Relaxed structures: amorphous Ta73W27 oxide

A learned potential made each cell by melting and quenching, and DFT then relaxed it at 0 K.

A cell of the glass, with its volume free (O71Ta20W7), relaxed in r2SCAN+rVV10:
98
Lattice="11.1696 0 0 0 11.1696 0 0 0 11.1696" pbc="T T T"
Ta 8.193 8.995 0.097
O 8.074 10.906 0.337
Ta 1.909 10.998 0.496
O 9.448 1.877 0.645
O 5.391 10.597 0.7
O 7.466 7.248 0.805
O 6.696 1.804 1.025
Ta 6.62 3.845 0.972
O 8.248 4.75 1.126
O 3.153 6.259 1.091
O 2.956 1.439 1.312
O 1.155 7.733 1.252
O 9.753 8.289 1.255
W 3.004 3.203 1.443
Ta 9.291 6.31 1.365
O 0.507 0.8 1.766
O 4.705 3.613 1.899
O 4.735 8.055 1.873
Ta 6.575 0.12 2.03
O 2.499 9.834 1.981
O 7.204 9.384 2.087
Ta 2.802 7.983 2.225
W 10.133 1.473 2.313
O 1.681 3.744 2.477
O 10.663 5.674 2.472
Ta 6.425 7.609 2.596
O 8.445 0.623 2.657
O 4.991 0.959 2.789
O 6.128 5.702 2.812
O 10.222 3.132 2.918
O 7.133 3.43 2.915
O 8.442 7.036 3.206
Ta 0.098 4.571 3.936
O 10.301 0.609 4.074
O 2.943 7.698 4.076
W 6.146 4.275 4.196
O 6.734 11.152 4.167
O 1.613 5.563 4.303
O 5.975 8.168 4.324
O 4.384 4.935 4.537
O 8.908 9.459 4.509
W 4.523 0.946 4.578
O 2.874 1.584 4.591
O 4.311 10.279 4.559
W 8.496 0.147 4.72
Ta 9.464 7.661 4.69
O 5.497 2.637 4.769
O 0.094 8.12 4.833
O 0.583 3.037 5.005
O 10.054 5.534 5.047
O 8.405 1.962 5.167
O 1.286 10.764 5.333
O 7.218 4.876 5.445
Ta 3.073 5.921 5.48
Ta 1.049 1.394 5.837
W 4.795 8.789 5.761
O 4.509 7.014 6.236
Ta 1.289 9.003 6.163
O 8.613 7.246 6.295
O 4.88 0.867 6.398
O 8.42 11.08 6.528
O 3.202 9.248 6.597
O 1.796 7.067 6.717
O 10.656 1.31 6.82
O 5.988 9.342 6.834
O 2.586 4.767 6.863
O 9.23 3.696 7.023
Ta 8.8 1.836 7.126
W 9.036 5.536 7.082
O 2.064 1.778 7.387
O 6.93 2.12 7.594
O 0.339 9.333 7.57
O 10.665 5.904 7.773
Ta 5.346 1.275 8.19
Ta 1.467 5.858 8.234
O 7.968 5.68 8.394
O 4.523 10.744 8.553
O 4.163 2.539 8.915
O 1.027 4.048 8.876
O 9.089 1.397 9.011
Ta 2.226 2.616 9.109
O 3.175 5.688 9.205
O 1.137 7.267 9.516
O 6.401 0.585 9.711
O 9.547 8.749 9.995
O 6.802 9.032 9.989
Ta 5.088 9.89 10.138
O 1.595 1.308 10.214
O 4.488 8.004 10.235
O 7.308 3.249 10.413
Ta 7.996 1.484 10.515
O 3.196 10.233 10.622
Ta 4.131 6.252 10.695
O 2.77 3.679 10.909
Ta 0.026 8.054 10.867
O 10.286 6.273 10.965
O 5.584 5.135 11.101
O 0.511 9.94 11.063

A cell of the glass, with its volume free (O71Ta20W7), relaxed in r2SCAN+rVV10:
98
Lattice="11.1956 0 0 0 11.1956 0 0 0 11.1956" pbc="T T T"
Ta 1.437 9.098 0.161
W 7.92 2.701 0.328
O 8.914 4.228 0.349
O 8.869 7.218 0.314
O 6.353 3.547 0.351
O 3.41 10.049 0.433
O 6.121 9.749 0.485
Ta 3.629 6.177 0.655
O 11.094 5.8 0.798
O 7.492 0.917 1.095
O 2.869 1.581 1.187
O 4.165 7.861 1.418
Ta 9.234 5.845 1.606
O 4.559 4.921 1.752
Ta 4.889 9.518 1.876
O 1.303 9.379 2.017
O 7.285 5.535 2.116
O 2.353 6.37 2.245
O 7.641 3.014 2.37
O 5.268 2.251 2.512
W 6.103 4.193 2.471
O 3.553 10.714 2.81
Ta 3.521 1.554 2.995
O 9.856 4.51 2.971
O 6.034 10.842 2.972
Ta 7.229 1.155 3.134
O 9.565 6.991 3.07
O 9.179 1.419 3.17
O 5.83 8.434 3.277
O 2.178 2.818 3.362
Ta 1.721 10.042 3.782
O 11.188 10.806 3.788
W 2.47 6.657 4.021
O 2.942 8.439 4.014
O 5.901 4.213 4.212
O 0.786 5.983 4.321
O 8.076 10.84 4.299
Ta 10.092 5.626 4.45
O 3.793 5.651 4.449
O 2.321 0.536 4.484
Ta 6.714 9.486 4.565
Ta 9.875 0.715 4.735
O 6.571 1.842 4.748
O 4.002 2.27 4.882
O 0.118 1.967 4.96
O 8.292 5.737 5.247
O 0.828 8.987 5.229
Ta 1.871 2.42 5.296
O 7.816 8.376 5.496
O 10.322 4.252 5.835
O 5.516 10.057 5.882
O 8.998 1.843 6.029
W 5.464 2.808 6.034
O 10.259 7.177 5.973
O 1.93 4.147 6.069
O 9.952 10.351 6.11
O 2.351 6.852 6.222
W 10.813 8.877 6.588
O 7.013 3.508 6.764
O 4.325 4.012 6.796
Ta 8.272 6.846 6.802
Ta 8.964 3.557 6.927
O 5.23 1.35 7.037
O 1.885 1.557 7.013
O 2.921 10.321 6.952
W 2.832 5.426 7.15
O 6.427 6.863 7.195
Ta 4.729 10.606 7.558
O 8.743 5.357 7.835
O 9.33 8.302 7.929
O 0.729 9.378 7.891
O 4.213 6.118 8.104
Ta 1.697 0.076 8.193
O 11.031 0.551 8.499
O 9.716 2.846 8.451
O 1.668 5.454 8.489
O 4.706 8.866 8.496
O 6.262 10.811 8.783
O 3.612 0.438 8.855
Ta 5.596 7.288 8.878
O 7.355 7.687 9.486
O 10.75 6.809 9.597
Ta 10.955 2.06 9.701
O 1.691 1.676 9.858
O 7.561 1.776 9.974
O 0.119 3.999 10.015
Ta 9.2 8.274 9.973
O 1.743 10.462 10.057
O 8.461 10.009 10.293
W 0.709 5.635 10.379
O 4.95 6.482 10.518
Ta 6.892 11.138 10.509
Ta 3.258 0.603 10.816
O 2.014 7.382 10.849
O 5.095 0.819 10.918
O 10.854 9.022 10.875
O 2.412 4.982 10.999
O 9.904 1.772 11.146
